Relaxed point defects in CuInHgTe3 (C2221)

Each is one defect in a periodic cell, named by the atoms that it adds and removes. Nearby atoms may have rearranged, and its site needn't be the most stable one. Unless it was free, the lattice is the bulk crystal's, which may come from another functional.

Cu in place of one Te atom (Cu9Hg8In8Te23, charge -1), relaxed in r2SCAN+rVV10:
48
Lattice="3.1434 9.5209 6.2871 3.1434 -9.5209 6.2871 12.5735 0 0" pbc="T T T"
Cu 6.364 -1.485 1.532
Cu 12.474 -1.399 1.563
In 3.138 1.641 1.596
In 9.267 1.669 1.775
Te 7.787 -3.048 3.012
Te 13.901 -3.025 2.988
Te 4.796 -0.143 3.089
Te 11.175 0.105 3.196
Te 14.314 3.179 3.503
Te 7.399 3.152 3.598
Hg 6.141 -4.789 4.583
Cu 6.367 1.039 4.615
Hg 12.514 -4.911 4.663
In 2.998 -1.643 4.735
In 9.524 -1.632 4.725
Cu 12.677 1.568 4.721
Hg 9.433 4.876 4.788
Hg 3.661 4.903 5.251
Cu 5.412 3.02 5.528
Te 7.951 -6.468 6.055
Te 11.12 3.085 6.164
Te 4.505 -9.423 6.296
Te 10.821 -9.425 6.306
Te 14.237 -6.477 6.323
Te 7.735 -0.128 6.344
Te 14.004 0.049 6.317
Te 4.799 -3.06 6.394
Te 11.177 -3.115 6.444
Te 14.202 6.511 6.441
Te 7.928 6.584 6.422
In 3.862 1.592 7.079
Hg 5.74 4.844 7.309
Hg 9.272 -4.729 7.842
In 9.35 1.675 7.85
Cu 6.188 -1.496 7.898
Cu 12.573 -1.454 7.861
Hg 15.837 -4.842 8.014
Hg 12.676 4.634 8.04
Te 14.04 -3.012 9.308
Te 14.358 2.821 9.261
Te 7.468 3.192 9.319
Te 7.717 -2.934 9.352
Te 4.867 0.079 9.422
Te 11.195 0.13 9.385
Cu 12.726 1.591 10.889
In 15.739 -1.491 10.993
In 9.456 -1.432 10.973
Cu 6.27 1.582 10.979

Cu in place of one Te atom (Cu9Hg8In8Te23, charge -3), relaxed in r2SCAN+rVV10:
48
Lattice="3.1434 9.5209 6.2871 3.1434 -9.5209 6.2871 12.5735 0 0" pbc="T T T"
Te 1.305 0.013 0.02
Te 7.642 0.045 0.068
In 9.498 1.641 1.471
Cu 12.493 -1.604 1.585
In 3.026 1.621 1.564
Cu 6.291 -1.379 1.714
Te 1.599 -3.134 2.825
Te 7.73 -3.026 3.059
Te 11.175 0.043 3.087
Te 4.76 0.066 3.21
Te 7.862 3.21 3.154
Te 14.13 3.163 3.362
Cu 6.577 1.423 4.302
Hg 12.533 -4.61 4.546
Cu 12.572 1.55 4.637
In 2.962 -1.598 4.731
Hg 6.184 -4.752 4.759
In 9.285 -1.352 4.757
Hg 9.485 4.964 4.807
Hg 3.769 3.89 5.41
Te 14.265 -6.326 6.108
Te 7.953 -6.499 6.172
Te 11.078 3.075 6.168
Te 10.998 -3.006 6.338
Te 13.817 -0.005 6.293
Te 14.39 6.272 6.321
Te 4.801 -2.915 6.446
Te 7.391 0.225 6.413
Cu 5.405 2.056 6.369
Te 7.966 6.739 6.4
Hg 6.49 4.273 6.746
In 15.892 1.562 7.636
Hg 15.766 -4.766 7.928
Hg 9.241 -4.622 7.883
Cu 12.437 -1.511 7.857
In 9.306 1.758 7.923
Hg 12.667 4.779 7.927
Cu 6.202 -1.442 8.058
Te 14.043 -2.932 9.3
Te 11.085 0.085 9.379
Te 7.569 -3.09 9.478
Te 14.101 2.939 9.499
Te 7.571 3.231 9.526
Te 17.347 -0.014 9.648
In 9.336 -1.499 10.925
Cu 12.571 1.48 10.979
Cu 6.286 1.565 11.013
In 15.738 -1.648 11.2

Cu in place of one Te atom (Cu9Hg8In8Te23, charge -2, atomic moments summing to 0.6 μB), relaxed in r2SCAN+rVV10:
48
Lattice="3.1434 9.5209 6.2871 3.1434 -9.5209 6.2871 12.5735 0 0" pbc="T T T"
Cu 6.369 -1.486 1.538
Cu 12.476 -1.419 1.573
In 3.131 1.631 1.579
In 9.267 1.697 1.762
Te 7.787 -3.047 3.02
Te 13.935 -3.016 2.986
Te 4.784 -0.145 3.085
Te 11.172 0.112 3.177
Te 14.23 3.15 3.422
Te 7.402 3.174 3.588
Hg 12.521 -4.881 4.625
Hg 6.184 -4.796 4.639
Cu 6.383 1.03 4.576
In 9.524 -1.616 4.713
Cu 12.668 1.549 4.721
In 2.987 -1.621 4.758
Hg 9.399 4.886 4.817
Hg 3.6 4.733 5.222
Cu 5.443 3.005 5.497
Te 7.995 -6.472 6.095
Te 11.123 3.09 6.162
Te 4.509 -9.449 6.294
Te 10.818 -9.419 6.317
Te 14.218 -6.472 6.282
Te 7.742 -0.105 6.333
Te 14.001 0.067 6.345
Te 11.168 -3.11 6.429
Te 4.804 -3.032 6.406
Te 14.223 6.514 6.407
Te 7.912 6.595 6.451
In 3.884 1.655 7.059
Hg 5.764 4.697 7.363
Hg 9.259 -4.677 7.876
Cu 6.186 -1.457 7.911
Cu 12.568 -1.462 7.859
In 9.371 1.674 7.861
Hg 15.797 -4.825 7.975
Hg 12.701 4.676 8.003
Te 14.023 -3.01 9.322
Te 14.346 2.838 9.25
Te 7.683 -2.92 9.371
Te 4.848 0.106 9.428
Te 11.2 0.119 9.394
Te 7.548 3.174 9.4
Cu 12.731 1.589 10.888
In 9.457 -1.457 10.969
In 15.736 -1.483 11.001
Cu 6.28 1.573 10.991

Cu in place of one In atom (Cu9Hg8In7Te24, charge -2), relaxed in r2SCAN+rVV10:
48
Lattice="3.1434 9.5209 6.2871 3.1434 -9.5209 6.2871 12.5735 0 0" pbc="T T T"
Cu 6.284 -1.466 1.572
Cu 12.568 -1.518 1.565
In 3.128 1.569 1.566
In 9.434 1.568 1.572
Te 7.767 -3.033 2.995
Te 14.059 -3.044 3.017
Te 4.874 -0.001 3.153
Te 11.205 0.006 3.151
Te 7.725 3.019 3.299
Te 14.054 3.05 3.295
Hg 12.456 -4.796 4.591
Hg 6.277 -4.719 4.712
In 9.434 -1.557 4.718
Hg 9.448 4.798 4.716
In 3.05 -1.495 4.774
Cu 6.216 1.507 4.769
Cu 12.607 1.462 4.756
Hg 3.287 4.727 4.818
Te 7.986 -6.501 6.132
Te 14.237 -6.474 6.136
Te 11.122 3.046 6.173
Te 7.665 -0.005 6.292
Te 4.672 2.852 6.298
Te 4.81 -3.012 6.406
Te 11.148 -3.025 6.402
Te 14.059 0.13 6.397
Te 7.95 6.486 6.427
Te 14.238 6.47 6.39
Hg 6.192 4.645 7.733
Cu 12.629 -1.447 7.819
Hg 9.438 -4.769 7.853
Hg 15.724 -4.805 7.854
Cu 6.222 -1.441 7.902
Cu 15.705 1.492 7.855
In 9.427 1.571 7.859
Hg 12.682 4.657 7.972
Te 7.723 -3.022 9.297
Te 14.05 -3.017 9.301
Te 4.784 0.133 9.31
Te 11.194 -0.003 9.425
Te 14.18 2.855 9.419
Te 7.735 3.044 9.55
In 15.804 -1.498 10.936
In 9.423 -1.556 10.995
Cu 6.235 1.455 10.955
Cu 12.638 1.509 10.954
Te 7.647 0.005 12.558
Te 13.981 -0.006 12.561

Hg in place of one Te atom (Cu8Hg9In8Te23, charge +2), relaxed in r2SCAN+rVV10:
48
Lattice="3.1434 9.5209 6.2871 3.1434 -9.5209 6.2871 12.5735 0 0" pbc="T T T"
Te 1.369 0.016 0.01
Te 7.644 -0.016 0.02
In 3.151 1.585 1.539
Cu 6.239 -1.474 1.596
Cu 12.564 -1.476 1.574
In 9.393 1.549 1.6
Te 13.992 -3.062 2.984
Te 7.738 -3.02 2.999
Te 11.175 -0.003 3.147
Te 4.851 0.013 3.181
Te 14.06 2.999 3.315
Te 7.737 3.117 3.292
Cu 6.488 1.353 4.556
Hg 3.017 4.939 4.585
Hg 6.248 -4.705 4.677
In 3.101 -1.608 4.731
In 9.413 -1.56 4.708
Cu 12.57 1.45 4.724
Hg 9.517 4.798 4.714
Hg 12.579 -4.746 4.757
Hg 4.951 2.991 6.006
Te 7.954 -6.473 6.097
Te 14.235 -6.514 6.188
Te 11.127 3.027 6.156
Te 7.635 -0.015 6.331
Te 13.955 0.001 6.299
Te 4.812 -3.051 6.423
Te 11.129 -2.993 6.411
Te 7.986 6.512 6.357
Te 14.24 6.477 6.474
Hg 9.445 -4.803 7.766
In 9.427 1.574 7.846
In 15.722 1.576 7.837
Hg 15.729 -4.821 7.857
Cu 6.248 -1.517 7.903
Cu 12.574 -1.48 7.882
Hg 12.548 4.69 7.924
Hg 6.434 4.845 7.948
Te 7.815 -3.034 9.274
Te 14.049 -3.035 9.276
Te 4.865 -0.008 9.428
Te 11.192 0.023 9.424
Te 7.693 2.984 9.562
Te 14.061 3.015 9.575
In 15.689 -1.582 11.022
In 9.417 -1.509 10.999
Cu 6.23 1.445 11.01
Cu 12.583 1.469 11.018

Hg in place of one Te atom (Cu8Hg9In8Te23, charge -2), relaxed in r2SCAN+rVV10:
48
Lattice="3.1434 9.5209 6.2871 3.1434 -9.5209 6.2871 12.5735 0 0" pbc="T T T"
In 9.601 1.535 1.341
Cu 6.162 -1.5 1.523
In 3.094 1.595 1.509
Cu 12.593 -1.486 1.58
Te 1.582 -2.99 2.954
Te 7.711 -2.955 3.01
Te 8.04 3.118 3.041
Te 11.23 0.04 3.123
Te 4.893 0.104 3.129
Te 14.006 3.11 3.127
Cu 6.666 1.446 4.368
Hg 12.486 -4.514 4.624
In 3.139 -1.472 4.741
In 9.416 -1.474 4.663
Cu 12.677 1.513 4.672
Hg 6.347 -4.698 4.772
Hg 9.397 4.93 4.906
Hg 5.62 3.749 5.244
Hg 15.321 3.772 5.652
Te 14.296 -6.428 5.881
Te 11.203 3.091 6.121
Te 8.024 -6.451 6.225
Te 7.679 0.098 6.272
Te 14.336 6.515 6.329
Te 10.834 9.451 6.27
Te 4.848 -2.971 6.412
Te 11.072 -2.903 6.443
Te 14.043 0.111 6.359
Te 7.739 6.393 6.565
Hg 15.623 -4.774 7.716
In 9.553 1.589 7.825
In 15.813 2.046 7.805
Cu 6.373 -1.481 7.885
Cu 12.661 -1.44 7.856
Hg 12.626 4.878 7.871
Hg 9.351 -4.63 7.974
Hg 5.412 3.772 8.205
Te 14.034 -3.05 9.308
Te 4.878 0.072 9.316
Te 7.575 -3.114 9.479
Te 11.216 -0.023 9.452
Te 7.931 3.089 9.497
Te 13.917 3.114 9.666
Cu 6.413 1.487 10.839
In 15.794 -1.548 10.917
In 9.426 -1.638 10.968
Cu 12.551 1.454 11.074
Te 7.671 -0.008 12.519

Hg in place of one Te atom (Cu8Hg9In8Te23, charge -4), relaxed in r2SCAN+rVV10:
48
Lattice="3.1434 9.5209 6.2871 3.1434 -9.5209 6.2871 12.5735 0 0" pbc="T T T"
Cu 6.333 -1.614 1.447
In 9.517 1.615 1.422
Cu 12.536 -1.455 1.66
In 3.042 1.551 1.655
Te 4.844 -0.18 3.003
Te 7.692 -3.037 3.09
Te 1.552 -2.906 3.075
Te 11.197 0.117 3.157
Te 7.841 3.039 3.153
Te 14.107 3.113 3.4
Cu 6.743 1.027 4.196
Hg 6.113 -4.844 4.699
Hg 12.616 -4.637 4.656
In 9.57 -1.648 4.662
Cu 12.624 1.514 4.764
Hg 9.392 4.813 4.779
In 3.027 -1.389 4.887
Hg 3.498 4.49 5.332
Hg 5.123 2.166 5.72
Te 14.364 -6.455 6.016
Te 7.805 -0.113 6.209
Te 11.131 3.085 6.19
Te 10.789 -9.49 6.286
Te 7.861 -6.46 6.28
Te 4.789 -2.989 6.424
Te 7.86 6.431 6.428
Te 14.217 6.563 6.438
Te 11.158 -3.059 6.507
Te 13.942 0.17 6.499
Hg 5.586 4.478 7.403
In 9.403 1.598 7.836
In 15.861 2.213 7.826
Hg 15.751 -4.847 7.916
Cu 12.594 -1.457 7.917
Cu 6.274 -1.433 7.857
Hg 12.61 4.827 7.929
Hg 9.298 -4.679 7.955
Te 14.047 -3.034 9.34
Te 7.633 3.14 9.326
Te 7.614 -2.991 9.388
Te 4.834 0.067 9.388
Te 11.15 0.046 9.451
Te 13.858 3.152 9.783
Cu 6.402 1.479 10.86
In 9.416 -1.578 10.98
In 15.758 -1.493 10.995
Cu 12.433 1.509 11.114
Te 7.643 -0.003 12.564

Hg in place of one Te atom (Cu8Hg9In8Te23, charge +1, atomic moments summing to 0.6 μB), relaxed in r2SCAN+rVV10:
48
Lattice="3.1434 9.5209 6.2871 3.1434 -9.5209 6.2871 12.5735 0 0" pbc="T T T"
Te 1.343 0.004 0.028
Te 7.667 -0.005 0.031
Cu 12.53 -1.509 1.58
Cu 6.261 -1.445 1.611
In 3.115 1.58 1.568
In 9.427 1.567 1.577
Te 13.991 -3.077 2.986
Te 7.732 -3.03 3.003
Te 4.833 0.01 3.195
Te 11.17 -0.005 3.15
Te 7.753 3.099 3.273
Te 14.081 3.022 3.366
Cu 6.482 1.355 4.544
Hg 3.132 4.952 4.62
Hg 12.532 -4.773 4.721
Hg 6.232 -4.734 4.673
In 9.399 -1.557 4.719
Cu 12.567 1.442 4.731
Hg 9.516 4.796 4.706
In 3.058 -1.598 4.754
Hg 5.015 3.126 5.94
Te 7.927 -6.509 6.11
Te 14.262 -6.477 6.181
Te 11.125 3.029 6.165
Te 7.616 -0.002 6.331
Te 13.918 -0.02 6.329
Te 8.016 6.556 6.349
Te 4.808 -3.049 6.413
Te 11.104 -3.025 6.402
Te 14.228 6.426 6.481
In 15.847 1.632 7.709
Hg 9.421 -4.826 7.771
In 9.417 1.58 7.846
Hg 15.756 -4.819 7.895
Cu 6.219 -1.502 7.898
Cu 12.533 -1.508 7.895
Hg 6.426 4.872 7.877
Hg 12.573 4.648 7.988
Te 7.82 -2.992 9.236
Te 14.053 -3.029 9.285
Te 11.17 0.022 9.428
Te 4.846 -0.026 9.46
Te 7.66 2.995 9.533
Te 14.086 2.941 9.566
In 15.711 -1.591 11.04
In 9.403 -1.503 11.004
Cu 6.229 1.443 11.016
Cu 12.58 1.453 11.015

Hg in place of one Te atom (Cu8Hg9In8Te23, charge -1, atomic moments summing to 0.7 μB), relaxed in r2SCAN+rVV10:
48
Lattice="3.1434 9.5209 6.2871 3.1434 -9.5209 6.2871 12.5735 0 0" pbc="T T T"
In 9.569 1.506 1.357
Cu 6.15 -1.497 1.493
In 3.107 1.599 1.516
Cu 12.617 -1.515 1.594
Te 1.593 -3.019 2.971
Te 7.687 -2.95 2.998
Te 8.012 3.127 3.036
Te 11.219 0.007 3.116
Te 4.9 0.09 3.117
Te 14.018 3.061 3.211
Cu 6.662 1.434 4.36
Hg 12.517 -4.569 4.653
In 3.158 -1.483 4.746
In 9.41 -1.5 4.675
Cu 12.623 1.475 4.682
Hg 6.319 -4.686 4.753
Hg 9.417 4.951 4.865
Hg 5.733 3.77 5.265
Hg 2.908 3.993 5.523
Te 14.32 -6.446 5.957
Te 11.168 3.084 6.112
Te 8.007 -6.436 6.201
Te 10.826 9.443 6.243
Te 7.664 0.094 6.265
Te 14.066 0.145 6.347
Te 4.849 -2.971 6.431
Te 11.103 -2.907 6.432
Te 14.295 6.494 6.411
Te 7.73 6.376 6.537
Hg 15.679 -4.779 7.77
Cu 12.66 -1.415 7.85
In 9.505 1.602 7.82
In 15.821 2.044 7.753
Hg 9.345 -4.612 7.938
Cu 6.356 -1.459 7.889
Hg 12.556 4.813 7.918
Hg 5.378 3.784 8.214
Te 14.05 -3.029 9.285
Te 4.866 0.085 9.324
Te 11.202 0.004 9.432
Te 7.57 -3.093 9.458
Te 7.858 3.083 9.509
Te 13.949 3.093 9.65
In 15.812 -1.56 10.912
Cu 6.394 1.462 10.88
In 9.426 -1.624 10.956
Cu 12.548 1.466 11.06
Te 7.677 -0.015 12.546

Hg in place of one In atom (Cu8Hg9In7Te24, charge -1), relaxed in r2SCAN+rVV10:
48
Lattice="3.1434 9.5209 6.2871 3.1434 -9.5209 6.2871 12.5735 0 0" pbc="T T T"
Te 1.391 -0.011 0.019
In 9.44 1.567 1.538
Cu 6.286 -1.465 1.571
Cu 12.566 -1.519 1.566
In 3.12 1.565 1.605
Te 14.055 -3.055 2.994
Te 7.746 -3.025 3.001
Te 11.178 -0.009 3.12
Te 4.885 -0.006 3.152
Te 7.776 3.027 3.263
Te 14.029 3.049 3.301
Hg 6.277 -4.715 4.712
Hg 12.531 -4.732 4.668
In 3.098 -1.55 4.731
In 9.428 -1.562 4.711
Cu 6.292 1.491 4.694
Cu 12.558 1.459 4.701
Hg 3.207 4.788 4.745
Hg 9.451 4.804 4.713
Te 14.261 -6.475 6.13
Te 4.829 3.009 6.13
Te 7.93 -6.494 6.174
Te 11.116 3.029 6.154
Te 7.67 0.005 6.275
Te 13.929 -0.01 6.271
Te 4.82 -3.015 6.418
Te 11.102 -3.037 6.418
Te 7.976 6.499 6.416
Te 14.236 6.461 6.414
Cu 12.564 -1.483 7.849
Hg 6.268 4.69 7.792
Hg 9.434 -4.807 7.855
Hg 15.724 -4.798 7.854
Cu 6.291 -1.475 7.868
Hg 15.704 1.54 7.859
In 9.425 1.568 7.856
Hg 12.603 4.694 7.909
Te 7.762 -3.03 9.285
Te 14.043 -3.02 9.288
Te 4.923 -0.003 9.439
Te 11.189 0.01 9.435
Te 7.743 3.033 9.563
Te 14.019 3.015 9.591
In 9.431 -1.558 10.999
In 15.756 -1.55 10.978
Cu 6.296 1.458 11.013
Cu 12.556 1.496 11.028
Te 13.97 -0.006 12.559

In in place of one Te atom (Cu8Hg8In9Te23, charge +1), relaxed in r2SCAN+rVV10:
48
Lattice="3.1434 9.5209 6.2871 3.1434 -9.5209 6.2871 12.5735 0 0" pbc="T T T"
Te 1.332 0.014 0.024
Te 7.665 0.007 0.034
Cu 12.472 -1.49 1.559
Cu 6.282 -1.436 1.633
In 3.07 1.6 1.587
In 9.426 1.584 1.569
Te 7.744 -3.054 2.99
Te 13.972 -3.048 2.955
Te 4.803 -0.002 3.192
Te 11.181 0.036 3.159
Te 7.728 3.129 3.256
Te 14.178 3.085 3.465
Cu 6.498 1.33 4.482
Hg 12.549 -4.774 4.702
Hg 6.21 -4.747 4.652
In 9.421 -1.577 4.695
Cu 12.596 1.487 4.736
Hg 9.506 4.811 4.712
In 3.027 -1.619 4.764
Hg 3.52 4.924 4.836
In 4.988 2.909 5.993
Te 7.895 -6.524 6.101
Te 14.277 -6.431 6.216
Te 11.113 3.046 6.168
Te 7.625 0.008 6.288
Te 13.885 -0.045 6.332
Te 8.013 6.603 6.338
Te 4.789 -3.063 6.406
Te 11.082 -3.063 6.393
Te 14.249 6.391 6.453
In 15.871 1.477 7.739
Hg 6.335 4.885 7.746
Hg 9.319 -4.798 7.781
Cu 6.163 -1.44 7.829
In 9.404 1.595 7.84
Cu 12.487 -1.528 7.889
Hg 15.801 -4.84 7.994
Hg 12.618 4.633 7.977
Te 7.767 -2.903 9.187
Te 14.043 -3.023 9.278
Te 11.173 0.051 9.418
Te 4.856 -0.064 9.537
Te 14.135 2.916 9.538
Te 7.6 3.023 9.475
In 9.391 -1.48 10.962
Cu 6.23 1.497 11.04
Cu 12.596 1.482 11.008
In 15.702 -1.636 11.071

In in place of one Te atom (Cu8Hg8In9Te23, charge +3), relaxed in r2SCAN+rVV10:
48
Lattice="3.1434 9.5209 6.2871 3.1434 -9.5209 6.2871 12.5735 0 0" pbc="T T T"
Te 1.356 0.008 0.006
Te 7.64 -0.015 0.011
In 3.128 1.591 1.53
Cu 6.241 -1.45 1.613
Cu 12.561 -1.491 1.579
In 9.423 1.531 1.57
Te 14.01 -3.066 2.969
Te 7.737 -3.013 2.994
Te 11.195 0.004 3.15
Te 4.827 0.029 3.198
Te 14.062 3.01 3.332
Te 7.766 3.1 3.277
Cu 6.5 1.343 4.552
Hg 3.05 4.931 4.613
Hg 6.241 -4.692 4.674
Hg 12.586 -4.735 4.746
In 9.425 -1.564 4.698
Cu 12.581 1.459 4.734
Hg 9.512 4.8 4.738
In 3.074 -1.613 4.761
In 5.012 3.01 5.905
Te 7.941 -6.467 6.096
Te 14.253 -6.507 6.169
Te 11.13 3.036 6.162
Te 7.629 -0.018 6.343
Te 13.919 -0.011 6.329
Te 4.808 -3.053 6.429
Te 11.12 -3.008 6.412
Te 7.995 6.534 6.373
Te 14.238 6.466 6.483
Hg 9.436 -4.816 7.775
In 15.732 1.614 7.81
Hg 15.717 -4.819 7.855
Cu 6.229 -1.516 7.914
Cu 12.544 -1.505 7.9
In 9.434 1.582 7.856
Hg 12.557 4.674 7.95
Hg 6.399 4.804 7.882
Te 7.818 -3.025 9.271
Te 14.038 -3.043 9.279
Te 4.846 -0.009 9.438
Te 11.201 0.034 9.432
Te 7.686 2.995 9.555
Te 14.067 3.011 9.596
In 15.687 -1.605 11.022
In 9.423 -1.508 10.999
Cu 6.241 1.441 10.995
Cu 12.578 1.482 11.027

In in place of one Te atom (Cu8Hg8In9Te23, charge -1), loosely relaxed in r2SCAN+rVV10:
48
Lattice="3.1434 9.5209 6.2871 3.1434 -9.5209 6.2871 12.5735 0 0" pbc="T T T"
Te 1.366 -0.015 0.038
Te 7.709 0.057 0.041
Cu 12.566 -1.579 1.584
Cu 6.319 -1.36 1.648
In 3.057 1.644 1.565
In 9.482 1.639 1.554
Te 1.577 -3.118 2.894
Te 7.762 -3 3.01
Te 11.194 -0.004 3.107
Te 4.809 0.074 3.195
Te 13.96 3.091 3.258
Te 7.841 3.199 3.274
Cu 6.565 1.385 4.419
Hg 12.568 -4.689 4.578
Hg 3.429 4.692 4.624
In 3.026 -1.58 4.729
In 9.422 -1.512 4.714
Cu 12.552 1.483 4.693
Hg 6.346 -4.701 4.767
Hg 9.482 4.967 4.879
In 4.905 2.888 5.893
Te 14.247 -6.41 6.112
Te 8.006 -6.506 6.187
Te 11.114 3.063 6.167
Te 13.838 -0.049 6.303
Te 7.655 0.114 6.291
Te 11.088 -3.052 6.36
Te 4.821 -2.968 6.403
Te 14.334 6.388 6.356
Te 7.967 6.642 6.51
Hg 6.312 4.437 7.532
In 15.829 1.524 7.667
Hg 15.699 -4.731 7.831
Cu 6.201 -1.348 7.832
Hg 9.364 -4.721 7.88
Cu 12.488 -1.538 7.887
In 9.43 1.661 7.929
Hg 12.654 4.731 7.896
Te 7.752 -2.854 9.205
Te 14.05 -2.982 9.324
Te 11.188 0.036 9.434
Te 4.871 0.034 9.518
Te 14.11 2.964 9.493
Te 7.782 3.089 9.66
In 9.436 -1.52 11.007
Cu 12.626 1.497 10.987
In 15.762 -1.57 11.072
Cu 6.311 1.509 11.057

In in place of one Te atom (Cu8Hg8In9Te23, charge -3), relaxed in r2SCAN+rVV10:
48
Lattice="3.1434 9.5209 6.2871 3.1434 -9.5209 6.2871 12.5735 0 0" pbc="T T T"
Te 1.375 -0.024 0.016
Cu 6.352 -1.553 1.501
In 9.509 1.619 1.451
In 3.06 1.561 1.639
Cu 12.523 -1.464 1.655
Te 4.858 -0.132 3.046
Te 7.722 -3.045 3.072
Te 14.081 -2.952 3.052
Te 11.167 0.077 3.17
Te 7.834 3.04 3.168
Te 14.058 3.087 3.354
Cu 6.573 1.207 4.365
Hg 12.596 -4.701 4.641
Hg 6.195 -4.815 4.72
In 9.519 -1.636 4.719
In 3.059 -1.466 4.831
Cu 12.598 1.502 4.752
Hg 9.384 4.821 4.774
Hg 3.439 4.643 5.19
In 5.102 2.615 5.796
Te 14.35 -6.47 6.033
Te 7.918 -6.485 6.249
Te 7.743 -0.065 6.226
Te 11.113 3.072 6.176
Te 10.808 -9.482 6.286
Te 4.801 -3.011 6.425
Te 13.903 0.057 6.419
Te 7.918 6.49 6.431
Te 14.214 6.55 6.441
Te 11.134 -3.116 6.479
Hg 5.79 4.578 7.516
In 15.814 1.912 7.738
In 9.399 1.601 7.845
Hg 15.736 -4.844 7.89
Cu 12.552 -1.517 7.905
Cu 6.242 -1.422 7.852
Hg 12.603 4.778 7.902
Hg 9.293 -4.708 7.979
Te 14.046 -3.047 9.328
Te 7.648 -2.946 9.36
Te 4.827 0.047 9.42
Te 11.165 0.038 9.425
Te 7.694 3.093 9.451
Te 13.964 3.062 9.639
Cu 6.39 1.44 10.916
In 9.439 -1.557 10.987
In 15.727 -1.524 11.002
Cu 12.499 1.509 11.053

In in place of one Te atom (Cu8Hg8In9Te23, charge +2, atomic moments summing to 0.7 μB), relaxed in r2SCAN+rVV10:
48
Lattice="3.1434 9.5209 6.2871 3.1434 -9.5209 6.2871 12.5735 0 0" pbc="T T T"
Te 1.344 0.003 0.02
Te 7.662 -0.003 0.018
Cu 12.513 -1.493 1.576
Cu 6.264 -1.443 1.605
In 3.102 1.594 1.556
In 9.429 1.559 1.565
Te 13.991 -3.057 2.967
Te 7.734 -3.03 2.989
Te 4.827 0.017 3.194
Te 11.188 0.023 3.158
Te 7.745 3.109 3.261
Te 14.119 3.046 3.395
Cu 6.499 1.345 4.536
Hg 12.581 -4.76 4.733
Hg 6.222 -4.729 4.654
In 9.424 -1.572 4.691
Cu 12.591 1.475 4.741
Hg 9.504 4.796 4.716
Hg 3.26 4.918 4.727
In 3.057 -1.61 4.762
In 4.983 2.981 5.935
Te 7.92 -6.497 6.097
Te 14.28 -6.477 6.192
Te 11.123 3.047 6.165
Te 7.635 -0.005 6.321
Te 13.903 -0.028 6.335
Te 4.805 -3.059 6.414
Te 11.103 -3.034 6.4
Te 8.002 6.561 6.353
Te 14.235 6.43 6.479
Hg 9.376 -4.803 7.774
In 9.424 1.592 7.845
In 15.801 1.567 7.771
Hg 6.371 4.846 7.827
Hg 15.761 -4.818 7.927
Cu 6.194 -1.472 7.869
Cu 12.512 -1.515 7.898
Hg 12.582 4.65 7.973
Te 7.787 -2.96 9.229
Te 14.038 -3.033 9.281
Te 11.184 0.044 9.426
Te 4.841 -0.037 9.481
Te 7.64 2.999 9.514
Te 14.102 2.965 9.575
In 15.698 -1.621 11.042
In 9.408 -1.495 10.983
Cu 6.234 1.449 11.012
Cu 12.588 1.476 11.017

In in place of one Te atom (Cu8Hg8In9Te23, charge -2, atomic moments summing to 0.6 μB), loosely relaxed in r2SCAN+rVV10:
48
Lattice="3.1434 9.5209 6.2871 3.1434 -9.5209 6.2871 12.5735 0 0" pbc="T T T"
Te 1.375 -0.016 0.027
In 9.503 1.651 1.507
Cu 12.534 -1.512 1.615
Cu 6.357 -1.431 1.582
In 3.06 1.613 1.595
Te 1.545 -3.027 2.954
Te 7.761 -3.017 3.027
Te 4.832 -0.025 3.111
Te 11.173 0.039 3.134
Te 7.832 3.118 3.231
Te 14.01 3.097 3.299
Cu 6.529 1.315 4.408
Hg 12.594 -4.697 4.595
Hg 6.291 -4.735 4.743
In 9.47 -1.562 4.723
Cu 12.571 1.495 4.706
In 3.039 -1.52 4.771
Hg 3.479 4.691 4.846
Hg 9.434 4.902 4.808
In 5.006 2.768 5.857
Te 14.313 -6.44 6.063
Te 7.966 -6.48 6.223
Te 7.712 0.056 6.246
Te 11.117 3.075 6.157
Te 10.849 -9.455 6.306
Te 11.128 -3.076 6.406
Te 4.822 -2.971 6.41
Te 13.865 0.008 6.353
Te 14.295 6.465 6.38
Te 7.976 6.599 6.454
Hg 6.111 4.533 7.517
In 15.821 1.693 7.705
Hg 15.731 -4.778 7.848
Cu 6.235 -1.352 7.819
Hg 9.352 -4.706 7.924
Cu 12.515 -1.516 7.902
In 9.424 1.647 7.884
Hg 12.641 4.761 7.878
Te 14.056 -3.003 9.313
Te 7.721 -2.87 9.253
Te 11.186 0.059 9.433
Te 4.856 0.038 9.47
Te 14.04 3.015 9.556
Te 7.759 3.1 9.568
In 9.447 -1.52 10.992
In 15.749 -1.546 11.04
Cu 6.365 1.473 10.977
Cu 12.568 1.521 11.032

In in place of one Cu atom (Cu7Hg8In9Te24, charge +2), loosely relaxed in r2SCAN+rVV10:
48
Lattice="3.1434 9.5209 6.2871 3.1434 -9.5209 6.2871 12.5735 0 0" pbc="T T T"
Te 7.658 -0.004 0.007
In 9.362 1.648 1.504
Cu 6.286 -1.473 1.576
In 12.574 -1.544 1.566
In 3.214 1.647 1.633
Te 7.728 -3.027 3.005
Te 1.604 -3.187 3.128
Te 4.92 0.004 3.142
Te 11.068 0.108 3.247
Te 7.741 3.047 3.302
Te 14.015 3.043 3.276
Hg 3.272 4.732 4.608
Hg 6.284 -4.719 4.729
Cu 6.29 1.472 4.713
Hg 9.452 4.804 4.7
Hg 12.464 -4.781 4.804
In 9.358 -1.631 4.781
In 3.194 -1.489 4.776
Cu 12.608 1.508 4.762
Te 7.988 -6.476 6.129
Te 4.828 3.01 6.143
Te 14.276 -6.47 6.157
Te 11.093 3.034 6.156
Te 7.662 0.015 6.296
Te 13.956 0.008 6.305
Te 14.124 6.334 6.281
Te 4.844 -3.023 6.43
Te 11.115 -3.012 6.444
Te 8 6.501 6.414
Hg 6.415 4.636 7.73
Hg 9.446 -4.816 7.851
Hg 15.729 -4.76 7.855
Cu 6.285 -1.465 7.853
Cu 12.575 -1.466 7.867
In 9.431 1.553 7.862
In 15.717 1.574 7.858
Hg 12.471 4.641 7.975
Te 7.759 -3.017 9.253
Te 14.027 -3.03 9.273
Te 4.903 0.009 9.414
Te 11.202 0.014 9.425
Te 7.767 3.032 9.569
Te 14.036 3.009 9.576
In 9.5 -1.634 10.928
In 15.664 -1.492 10.935
Cu 6.241 1.512 10.959
Cu 12.578 1.466 11.009
Te 7.792 0.11 12.46
